Relaxed structures: R3m InSe(0001) on F-43m InP(111)B

4 cells of InSe(0001) on 4 of InP(111)B, with [11-20] along [10-1]; the film is strained by +3.5% and +3.5% in the plane and −2.5% along its normal. The learned potential PET-MAD placed the film on the substrate, for up to three pairs of terminations. DFT then relaxed up to 6 Å on each side of the interface, with the rest of the substrate held and the rest of the film rigid, and the same atoms of each slab alone.

The strained slab of R3m InSe(0001) alone (24 In and 24 Se atoms), relaxed in r2SCAN+rVV10:
48
Lattice="8.3241 0 0 -4.162 7.2089 0 0 0 35.84" pbc="T T F"
Se 2.061 1.242 7.098
Se 6.224 1.242 7.098
Se -0.019 4.846 7.098
Se 4.142 4.847 7.098
In -0.02 0.042 8.293
In 4.143 0.041 8.292
In -2.101 3.646 8.292
In 2.061 3.646 8.293
In 4.136 0.032 11.091
In 8.299 0.032 11.092
In 2.056 3.637 11.092
In 6.217 3.637 11.092
Se 2.055 1.235 12.281
Se 6.217 1.235 12.281
Se -0.026 4.839 12.281
Se 4.136 4.839 12.281
Se -0.027 2.439 15.326
Se 4.135 2.439 15.326
Se -2.108 6.043 15.326
Se 2.054 6.043 15.326
In 2.054 1.237 16.52
In 6.216 1.237 16.52
In -0.027 4.841 16.52
In 4.135 4.841 16.52
In 2.055 1.235 19.314
In 6.217 1.235 19.314
In -0.026 4.84 19.314
In 4.136 4.84 19.314
Se -0.026 2.436 20.507
Se 4.136 2.436 20.507
Se -2.107 6.041 20.507
Se 2.055 6.041 20.507
Se 4.135 0.036 23.552
Se 8.297 0.036 23.552
Se 2.054 3.64 23.552
Se 6.216 3.64 23.552
In -0.027 2.438 24.746
In 4.135 2.438 24.746
In -2.108 6.043 24.746
In 2.054 6.043 24.746
In -0.022 2.447 27.548
In 4.14 2.447 27.548
In -2.103 6.051 27.548
In 2.059 6.051 27.548
Se -0.021 0.043 28.742
Se 4.141 0.043 28.742
Se -2.103 3.648 28.742
Se 2.06 3.648 28.742

The interface (52 In, 28 P and 24 Se atoms), relaxed in r2SCAN+rVV10:
104
Lattice="8.3241 0 0 -4.162 7.2089 0 0 0 60.48" pbc="T T F"
P -2.079 6.01 6.504
In -2.077 3.839 8.072
In -3.952 7.098 8.078
In -0.203 7.091 8.079
P 6.247 1.202 8.661
In 2.088 3.614 8.963
P 2.087 1.191 9.253
P -0.014 4.817 9.252
P 4.189 4.822 9.253
In 6.242 1.203 11.442
In 2.081 1.203 11.778
In 0.002 4.806 11.778
In 4.161 4.806 11.779
P 0 2.403 12.538
P 4.162 2.403 12.538
P -2.081 6.007 12.538
P 2.081 6.007 12.538
In 0 2.403 15.087
In 4.162 2.403 15.087
In -2.081 6.007 15.087
In 2.081 6.007 15.087
P 0 0 15.936
P 4.162 0 15.936
P -2.081 3.604 15.936
P 2.081 3.604 15.936
In 0 0 18.485
In 4.162 0 18.485
In -2.081 3.604 18.485
In 2.081 3.604 18.485
P 2.081 1.202 19.335
P 6.243 1.202 19.335
P 0 4.806 19.335
P 4.162 4.806 19.335
In 2.081 1.202 21.883
In 6.243 1.202 21.883
In 0 4.806 21.883
In 4.162 4.806 21.883
P 0 2.403 22.733
P 4.162 2.403 22.733
P -2.081 6.007 22.733
P 2.081 6.007 22.733
In -0.01 2.378 25.279
In 4.152 2.402 25.292
In -2.107 6.014 25.279
In 2.09 6.016 25.279
P -2.056 3.619 26.137
P 2.037 3.621 26.134
P -0.008 7.168 26.135
P 4.155 7.204 26.096
In 4.148 0.456 28.642
In 2.468 3.367 28.638
In 5.83 3.367 28.642
In 4.152 7.199 28.644
P 2.003 1.161 29.72
P 6.298 1.155 29.718
P 4.147 4.871 29.72
Se -0.013 2.42 32.38
Se 4.15 2.39 32.393
Se -2.062 5.976 32.376
Se 2.042 5.98 32.379
In 4.154 7.192 33.52
In 2.078 3.585 33.578
In 6.222 3.585 33.579
In -0.011 7.207 33.578
In 4.149 7.194 36.341
In 2.068 3.59 36.361
In 6.229 3.591 36.362
In -0.014 7.195 36.362
Se -0.014 2.389 37.543
Se 4.148 2.389 37.543
Se -2.095 5.994 37.543
Se 2.066 5.994 37.543
Se 2.064 1.189 40.588
Se 6.226 1.189 40.588
Se -0.017 4.793 40.588
Se 4.145 4.793 40.588
In -0.017 2.39 41.782
In 4.145 2.39 41.782
In -2.098 5.995 41.782
In 2.064 5.995 41.782
In -0.015 2.39 44.576
In 4.147 2.39 44.576
In -2.096 5.994 44.576
In 2.066 5.994 44.576
Se 2.067 1.188 45.769
Se 6.229 1.188 45.769
Se -0.014 4.792 45.769
Se 4.148 4.792 45.769
Se 2.064 3.592 48.814
Se 6.226 3.592 48.814
Se -0.017 7.196 48.814
Se 4.145 7.196 48.814
In 2.064 1.189 50.008
In 6.226 1.189 50.008
In -0.017 4.793 50.008
In 4.145 4.793 50.008
In 2.06 1.197 52.81
In 6.222 1.197 52.81
In -0.021 4.802 52.81
In 4.141 4.802 52.81
Se 2.06 3.6 54.004
Se 6.222 3.6 54.004
Se -0.021 7.205 54.004
Se 4.141 7.205 54.004
